Relaxed structures from a DFT study of HN(CH3)2 adsorbed on Si-terminated tetragonal MoSi2(112) precovered with 2.4 N(CH3)2 per nm²

They can include metastable forms and reference structures, such as a clean host or a free molecule. Learned potentials proposed many of the starting structures, and made any amorphous part.

A slab (C8H25Mo24N4Si60), relaxed in rev-vdW-DF2 with the first 48 atoms held:
121
Lattice="12.8556 0 0 -3.222 9.6417 0 0 0 25" pbc="T T F"
Si 3.178 3.18 6
Si 9.606 3.18 6
Si -0.039 6.394 6
Si 6.389 6.394 6
Si 3.172 9.608 6
Si 9.6 9.608 6
Si 5.609 2.397 6.673
Si 12.036 2.397 6.673
Si 2.392 5.611 6.673
Si 8.82 5.611 6.673
Si -0.825 8.825 6.673
Si 5.603 8.825 6.673
Mo 1.581 1.583 7.321
Mo 8.009 1.583 7.321
Mo 4.793 4.797 7.321
Mo 11.22 4.797 7.321
Mo 1.576 8.011 7.321
Mo 8.004 8.011 7.321
Si 3.982 0.769 7.968
Si 10.41 0.769 7.968
Si 0.765 3.983 7.968
Si 7.193 3.983 7.968
Si 3.977 7.197 7.968
Si 10.404 7.197 7.968
Si 3.196 3.199 8.641
Si 9.624 3.199 8.641
Si -0.02 6.413 8.641
Si 6.407 6.413 8.641
Si 3.191 9.627 8.641
Si 9.619 9.627 8.641
Mo 5.597 2.385 9.289
Mo 12.024 2.385 9.289
Mo 2.38 5.599 9.289
Mo 8.808 5.599 9.289
Mo -0.836 8.813 9.289
Mo 5.591 8.813 9.289
Si 1.57 1.571 9.937
Si 7.997 1.571 9.937
Si 4.781 4.785 9.937
Si 11.209 4.785 9.937
Si 1.564 7.999 9.937
Si 7.992 7.999 9.937
Si 4 0.787 10.609
Si 10.428 0.787 10.609
Si 0.784 4.001 10.609
Si 7.212 4.001 10.609
Si 3.995 7.215 10.609
Si 10.423 7.215 10.609
Mo 3.196 3.195 11.259
Mo 9.621 3.195 11.259
Mo -0.019 6.41 11.26
Mo 6.405 6.405 11.252
Mo 3.191 9.62 11.252
Mo 9.61 9.624 11.257
Si 5.614 2.401 11.848
Si 2.394 5.619 11.824
Si 5.609 8.839 11.845
Si 12.039 2.398 11.862
Si 8.816 5.621 11.879
Si -0.821 8.829 11.861
Si 8.013 1.571 12.726
Si 4.794 4.792 12.719
Si 11.235 4.787 12.739
Si 8.02 7.99 12.749
Si 1.577 1.561 12.763
Si 1.573 8.007 12.759
Mo 0.795 4.002 13.141
Mo 4.015 7.225 13.148
Mo 4.017 0.796 13.152
Mo 10.448 0.809 13.173
Mo 7.219 4.011 13.153
Mo -2.41 7.224 13.153
Si 3.174 3.155 13.843
Si 9.632 3.151 13.83
Si 6.423 6.337 13.845
Si -0.02 6.362 13.845
Si 3.199 9.573 13.848
Si 9.63 9.572 13.844
Si 5.743 2.347 14.302
Si 2.514 5.562 14.325
Si 5.802 8.726 14.296
Si -0.592 2.323 14.494
Si 9.128 5.466 14.499
Si -0.682 8.797 14.48
N -0.698 2.362 16.24
N 8.894 5.478 16.249
N -0.628 8.805 16.232
H 3.696 0.949 16.314
H -0.164 4.382 16.288
N 2.533 5.58 16.342
H 8.625 7.567 16.262
H 11.371 0.422 16.43
H 1.314 7.321 16.448
H 8.973 3.389 16.538
H 4.637 5.622 16.451
H -1.761 7.041 16.462
H 3.074 7.604 16.52
H 3.92 3.992 16.575
H 1.762 4.955 16.614
H 7.21 6.642 16.838
C 8.323 6.678 16.836
H 7.395 4.119 16.94
C 3.808 5.04 16.881
C 2.261 6.946 16.861
C 3.117 0.292 16.979
C -0.423 3.57 16.988
C 8.496 4.281 16.969
C 11.609 1.294 17.054
C -1.37 7.876 17.062
H 2.3 0.888 17.437
H 10.675 1.611 17.561
H 11.545 3.903 17.56
H -2.224 8.374 17.561
H 0.404 3.422 17.719
H 12.328 0.982 17.837
H 0.558 9.59 17.799
H 8.658 6.8 17.883
H -0.721 7.461 17.861
H 8.803 4.36 18.029
H 3.821 5.122 17.978
H 2.224 6.929 17.961

A slab (C8H25Mo24N4Si60), relaxed in rev-vdW-DF2 with the first 48 atoms held:
121
Lattice="12.8556 0 0 -3.222 9.6417 0 0 0 25" pbc="T T F"
Si 3.178 3.18 6
Si 9.606 3.18 6
Si -0.039 6.394 6
Si 6.389 6.394 6
Si 3.172 9.608 6
Si 9.6 9.608 6
Si 5.609 2.397 6.673
Si 12.036 2.397 6.673
Si 2.392 5.611 6.673
Si 8.82 5.611 6.673
Si -0.825 8.825 6.673
Si 5.603 8.825 6.673
Mo 1.581 1.583 7.321
Mo 8.009 1.583 7.321
Mo 4.793 4.797 7.321
Mo 11.22 4.797 7.321
Mo 1.576 8.011 7.321
Mo 8.004 8.011 7.321
Si 3.982 0.769 7.968
Si 10.41 0.769 7.968
Si 0.765 3.983 7.968
Si 7.193 3.983 7.968
Si 3.977 7.197 7.968
Si 10.404 7.197 7.968
Si 3.196 3.199 8.641
Si 9.624 3.199 8.641
Si -0.02 6.413 8.641
Si 6.407 6.413 8.641
Si 3.191 9.627 8.641
Si 9.619 9.627 8.641
Mo 5.597 2.385 9.289
Mo 12.024 2.385 9.289
Mo 2.38 5.599 9.289
Mo 8.808 5.599 9.289
Mo -0.836 8.813 9.289
Mo 5.591 8.813 9.289
Si 1.57 1.571 9.937
Si 7.997 1.571 9.937
Si 4.781 4.785 9.937
Si 11.209 4.785 9.937
Si 1.564 7.999 9.937
Si 7.992 7.999 9.937
Si 4 0.787 10.609
Si 10.428 0.787 10.609
Si 0.784 4.001 10.609
Si 7.212 4.001 10.609
Si 3.995 7.215 10.609
Si 10.423 7.215 10.609
Mo -0.024 6.406 11.246
Mo 3.193 3.195 11.252
Mo 9.618 3.2 11.267
Mo 6.405 6.409 11.27
Mo 3.189 9.619 11.255
Mo 9.619 9.62 11.251
Si 5.608 2.407 11.843
Si 2.398 5.616 11.846
Si 8.825 5.621 11.831
Si 12.043 2.395 11.864
Si -0.823 8.832 11.857
Si 5.6 8.836 11.871
Si 8.018 1.564 12.745
Si 4.795 4.79 12.734
Si 11.237 4.781 12.729
Si 1.564 8.005 12.739
Si 8.014 8.01 12.736
Si 1.58 1.566 12.774
Mo 4.013 0.795 13.144
Mo 10.446 0.793 13.147
Mo -2.411 7.219 13.146
Mo 0.797 4.01 13.154
Mo 7.226 4.018 13.165
Mo 4.01 7.229 13.159
Si 3.199 3.155 13.847
Si -0.028 6.373 13.82
Si 6.424 6.388 13.845
Si 9.624 9.556 13.834
Si 9.639 3.135 13.855
Si 3.188 9.557 13.853
Si 5.772 2.315 14.29
Si 9.009 5.523 14.345
Si 2.478 5.602 14.304
Si -0.6 2.289 14.487
Si -0.645 8.755 14.481
Si 5.823 8.758 14.491
N -0.539 2.279 16.238
N -0.553 8.742 16.233
N 5.606 8.8 16.243
H 3.283 1.11 16.319
H 9.216 1.223 16.312
H 0.278 4.213 16.331
N 8.971 5.55 16.375
H -1.087 6.725 16.445
H 9.328 7.633 16.366
H 11.504 0.35 16.457
H 5.018 6.785 16.465
H 9.957 5.338 16.59
H 7.628 7.168 16.625
H 8.424 3.526 16.658
H 7.078 4.689 16.713
C 8.652 0.46 16.87
H 7.582 0.763 16.884
C 8.668 6.917 16.875
C 4.862 7.764 16.941
H 3.767 7.959 16.933
C 3.213 0.227 16.97
C 12.042 1.106 17.047
C 0.057 3.364 16.994
C 8.12 4.518 17.015
C -0.685 7.554 17.049
H 4.228 0.008 17.363
H 0.124 0.651 17.429
H 1.006 3.055 17.479
H 0.295 7.228 17.453
H 2.565 0.478 17.834
H -0.627 3.707 17.799
H 9.014 0.442 17.915
H 11.416 1.369 17.921
H -1.359 7.73 17.911
H 8.816 6.965 17.965
H 5.19 7.705 17.996
H 8.211 4.574 18.112

A slab (C8H25Mo24N4Si60), relaxed in rev-vdW-DF2 with the first 48 atoms held:
121
Lattice="12.8556 0 0 -3.222 9.6417 0 0 0 25" pbc="T T F"
Si 3.178 3.18 6
Si 9.606 3.18 6
Si -0.039 6.394 6
Si 6.389 6.394 6
Si 3.172 9.608 6
Si 9.6 9.608 6
Si 5.609 2.397 6.673
Si 12.036 2.397 6.673
Si 2.392 5.611 6.673
Si 8.82 5.611 6.673
Si -0.825 8.825 6.673
Si 5.603 8.825 6.673
Mo 1.581 1.583 7.321
Mo 8.009 1.583 7.321
Mo 4.793 4.797 7.321
Mo 11.22 4.797 7.321
Mo 1.576 8.011 7.321
Mo 8.004 8.011 7.321
Si 3.982 0.769 7.968
Si 10.41 0.769 7.968
Si 0.765 3.983 7.968
Si 7.193 3.983 7.968
Si 3.977 7.197 7.968
Si 10.404 7.197 7.968
Si 3.196 3.199 8.641
Si 9.624 3.199 8.641
Si -0.02 6.413 8.641
Si 6.407 6.413 8.641
Si 3.191 9.627 8.641
Si 9.619 9.627 8.641
Mo 5.597 2.385 9.289
Mo 12.024 2.385 9.289
Mo 2.38 5.599 9.289
Mo 8.808 5.599 9.289
Mo -0.836 8.813 9.289
Mo 5.591 8.813 9.289
Si 1.57 1.571 9.937
Si 7.997 1.571 9.937
Si 4.781 4.785 9.937
Si 11.209 4.785 9.937
Si 1.564 7.999 9.937
Si 7.992 7.999 9.937
Si 4 0.787 10.609
Si 10.428 0.787 10.609
Si 0.784 4.001 10.609
Si 7.212 4.001 10.609
Si 3.995 7.215 10.609
Si 10.423 7.215 10.609
Mo 6.402 6.406 11.248
Mo 3.191 3.2 11.264
Mo 9.62 3.195 11.252
Mo -0.022 6.408 11.266
Mo 3.193 9.617 11.251
Mo 9.618 9.619 11.254
Si 12.036 2.408 11.843
Si 2.395 5.624 11.84
Si 8.826 5.616 11.845
Si 5.617 2.393 11.864
Si -0.826 8.836 11.869
Si 5.605 8.831 11.858
Si 1.589 1.562 12.738
Si 4.815 4.781 12.718
Si 11.222 4.79 12.733
Si 1.586 8.007 12.741
Si 7.99 8.005 12.744
Si 8.008 1.565 12.776
Mo 4.02 0.795 13.146
Mo 10.443 0.798 13.141
Mo 0.798 4.019 13.167
Mo 7.225 4.01 13.154
Mo 4.02 7.22 13.163
Mo 10.437 7.23 13.156
Si 3.209 3.127 13.843
Si 9.629 3.156 13.846
Si -0.007 6.383 13.837
Si 6.402 6.372 13.827
Si 3.193 9.552 13.836
Si 9.617 9.557 13.85
Si -0.642 2.312 14.293
Si 8.904 5.607 14.303
Si 2.621 5.489 14.361
Si 5.836 2.282 14.488
Si -0.601 8.753 14.484
Si 5.785 8.777 14.482
N 5.92 2.242 16.241
N -0.81 8.798 16.237
N 5.913 8.783 16.227
H 9.865 1.112 16.292
H 2.823 1.217 16.299
H 1.333 4.866 16.348
H 5.084 0.317 16.439
H 6.802 4.148 16.368
N 2.231 5.373 16.356
H -1.415 6.789 16.464
H 5.262 6.808 16.457
H 1.191 7.224 16.458
H 3.285 3.56 16.671
H 2.942 7.313 16.773
C 9.754 0.239 16.949
C 2.262 0.46 16.867
H 1.197 0.776 16.899
C 2.035 6.72 16.949
C -1.56 7.77 16.94
H -2.652 7.976 16.937
C 5.678 1.039 17.019
C 6.643 3.255 16.99
H 4.22 5.043 16.976
C 3.236 4.572 17.094
C 5.71 7.614 17.056
H 6.63 0.55 17.312
H 7.637 2.891 17.323
H 7.538 9.604 17.328
H 6.669 7.24 17.47
H 9.134 0.53 17.82
H 2.642 0.436 17.906
H 5.121 1.278 17.946
H 6.078 3.547 17.898
H 5.041 7.836 17.912
H 1.843 6.635 18.031
H -1.226 7.71 17.993
H 2.977 4.526 18.164

A slab (C8H25Mo24N4Si60), relaxed in rev-vdW-DF2 with the first 48 atoms held:
121
Lattice="12.8556 0 0 -3.222 9.6417 0 0 0 25" pbc="T T F"
Si 3.178 3.18 6
Si 9.606 3.18 6
Si -0.039 6.394 6
Si 6.389 6.394 6
Si 3.172 9.608 6
Si 9.6 9.608 6
Si 5.609 2.397 6.673
Si 12.036 2.397 6.673
Si 2.392 5.611 6.673
Si 8.82 5.611 6.673
Si -0.825 8.825 6.673
Si 5.603 8.825 6.673
Mo 1.581 1.583 7.321
Mo 8.009 1.583 7.321
Mo 4.793 4.797 7.321
Mo 11.22 4.797 7.321
Mo 1.576 8.011 7.321
Mo 8.004 8.011 7.321
Si 3.982 0.769 7.968
Si 10.41 0.769 7.968
Si 0.765 3.983 7.968
Si 7.193 3.983 7.968
Si 3.977 7.197 7.968
Si 10.404 7.197 7.968
Si 3.196 3.199 8.641
Si 9.624 3.199 8.641
Si -0.02 6.413 8.641
Si 6.407 6.413 8.641
Si 3.191 9.627 8.641
Si 9.619 9.627 8.641
Mo 5.597 2.385 9.289
Mo 12.024 2.385 9.289
Mo 2.38 5.599 9.289
Mo 8.808 5.599 9.289
Mo -0.836 8.813 9.289
Mo 5.591 8.813 9.289
Si 1.57 1.571 9.937
Si 7.997 1.571 9.937
Si 4.781 4.785 9.937
Si 11.209 4.785 9.937
Si 1.564 7.999 9.937
Si 7.992 7.999 9.937
Si 4 0.787 10.609
Si 10.428 0.787 10.609
Si 0.784 4.001 10.609
Si 7.212 4.001 10.609
Si 3.995 7.215 10.609
Si 10.423 7.215 10.609
Mo 3.196 3.196 11.259
Mo 9.621 3.195 11.259
Mo -0.019 6.41 11.26
Mo 6.405 6.405 11.252
Mo 3.191 9.62 11.252
Mo 9.61 9.624 11.257
Si 5.614 2.401 11.848
Si 2.394 5.619 11.824
Si 5.608 8.838 11.845
Si 12.039 2.398 11.862
Si 8.816 5.621 11.879
Si -0.822 8.829 11.861
Si 8.012 1.57 12.726
Si 4.794 4.792 12.719
Si 11.235 4.787 12.739
Si 8.02 7.99 12.749
Si 1.577 1.561 12.763
Si 1.572 8.007 12.759
Mo 0.794 4.002 13.141
Mo 4.014 7.225 13.148
Mo 4.017 0.796 13.152
Mo 10.448 0.809 13.173
Mo 7.22 4.011 13.153
Mo -2.411 7.224 13.153
Si 3.174 3.156 13.842
Si 9.631 3.151 13.829
Si 6.423 6.337 13.846
Si -0.02 6.362 13.845
Si 3.198 9.573 13.848
Si 9.629 9.572 13.843
Si 5.742 2.349 14.302
Si 2.512 5.563 14.325
Si 5.802 8.726 14.296
Si -0.592 2.322 14.494
Si 9.127 5.466 14.499
Si -0.683 8.798 14.48
N -0.699 2.361 16.241
N 8.893 5.476 16.249
N -0.632 8.809 16.231
H 3.699 0.949 16.313
H -0.172 4.384 16.29
N 2.526 5.577 16.342
H 8.619 7.564 16.264
H 11.374 0.418 16.43
H 1.306 7.318 16.449
H 8.976 3.387 16.533
H 4.63 5.615 16.459
H -1.77 7.049 16.462
H 3.066 7.602 16.525
H 3.909 3.987 16.58
H 1.754 4.951 16.611
H 7.207 6.635 16.844
C 8.32 6.674 16.839
H 7.4 4.114 16.945
C 3.798 5.035 16.885
C 2.253 6.942 16.863
C 3.114 0.296 16.977
C -0.431 3.571 16.988
C 8.5 4.278 16.969
C 11.605 1.294 17.054
C -1.38 7.884 17.061
H 2.297 0.898 17.429
H 10.667 1.608 17.554
H 11.532 3.901 17.556
H -2.236 8.386 17.553
H 0.393 3.426 17.723
H 12.321 0.985 17.842
H 0.549 9.595 17.802
H 8.658 6.796 17.885
H -0.737 7.471 17.865
H 8.812 4.354 18.027
H 3.808 5.117 17.982
H 2.214 6.923 17.963

A slab (C6H18Mo24N3Si60), relaxed in rev-vdW-DF2 with the first 48 atoms held:
111
Lattice="12.8556 0 0 -3.222 9.6417 0 0 0 25" pbc="T T F"
Si 3.178 3.18 6
Si 9.606 3.18 6
Si -0.039 6.394 6
Si 6.389 6.394 6
Si 3.172 9.608 6
Si 9.6 9.608 6
Si 5.609 2.397 6.673
Si 12.036 2.397 6.673
Si 2.392 5.611 6.673
Si 8.82 5.611 6.673
Si -0.825 8.825 6.673
Si 5.603 8.825 6.673
Mo 1.581 1.583 7.321
Mo 8.009 1.583 7.321
Mo 4.793 4.797 7.321
Mo 11.22 4.797 7.321
Mo 1.576 8.011 7.321
Mo 8.004 8.011 7.321
Si 3.982 0.769 7.968
Si 10.41 0.769 7.968
Si 0.765 3.983 7.968
Si 7.193 3.983 7.968
Si 3.977 7.197 7.968
Si 10.404 7.197 7.968
Si 3.196 3.199 8.641
Si 9.624 3.199 8.641
Si -0.02 6.413 8.641
Si 6.407 6.413 8.641
Si 3.191 9.627 8.641
Si 9.619 9.627 8.641
Mo 5.597 2.385 9.289
Mo 12.024 2.385 9.289
Mo 2.38 5.599 9.289
Mo 8.808 5.599 9.289
Mo -0.836 8.813 9.289
Mo 5.591 8.813 9.289
Si 1.57 1.571 9.937
Si 7.997 1.571 9.937
Si 4.781 4.785 9.937
Si 11.209 4.785 9.937
Si 1.564 7.999 9.937
Si 7.992 7.999 9.937
Si 4 0.787 10.609
Si 10.428 0.787 10.609
Si 0.784 4.001 10.609
Si 7.212 4.001 10.609
Si 3.995 7.215 10.609
Si 10.423 7.215 10.609
Mo -0.02 6.406 11.247
Mo 3.193 3.194 11.253
Mo 9.622 3.192 11.258
Mo 6.401 6.409 11.26
Mo 3.192 9.617 11.254
Mo 9.608 9.625 11.253
Si 5.613 2.406 11.848
Si 2.397 5.617 11.84
Si 5.598 8.843 11.842
Si 12.046 2.398 11.857
Si 8.82 5.618 11.876
Si -0.82 8.833 11.859
Si 8.013 1.571 12.738
Si 4.792 4.789 12.722
Si 11.235 4.783 12.745
Si 8.027 7.987 12.739
Si 1.578 1.563 12.793
Si 1.565 8.008 12.754
Mo 4.016 0.797 13.142
Mo -2.409 7.223 13.139
Mo 10.453 0.815 13.177
Mo 0.8 4.008 13.155
Mo 7.227 4.013 13.151
Mo 4.016 7.233 13.169
Si 3.204 3.157 13.846
Si 9.629 3.16 13.83
Si -0.037 6.381 13.831
Si 9.628 9.562 13.842
Si 6.429 6.322 13.86
Si 3.19 9.576 13.855
Si 5.756 2.344 14.306
Si 2.466 5.6 14.292
Si 5.865 8.695 14.284
Si -0.637 2.35 14.496
Si 9.142 5.484 14.5
Si -0.67 8.785 14.488
N -0.676 2.357 16.23
N 8.949 5.529 16.238
N -0.604 8.776 16.223
H 3.385 1.092 16.312
H 8.954 7.637 16.273
H 10.949 0.655 16.384
H 0.522 4.079 16.375
H 8.833 3.442 16.529
H -1.411 6.838 16.458
C 8.561 6.789 16.855
H 7.456 6.891 16.91
C 3.142 0.256 16.983
C 11.47 1.375 17.03
C -0.007 3.371 17.028
C 8.489 4.377 16.996
H 7.381 4.336 17.061
C -0.938 7.633 17.053
H -0.031 7.216 17.536
H 0.84 9.617 17.533
H -0.738 3.939 17.637
H 2.398 0.607 17.724
H 12.17 0.82 17.685
H 10.716 1.863 17.679
H 0.728 2.912 17.717
H 8.958 6.854 17.884
H -1.64 7.925 17.856
H 8.893 4.417 18.024
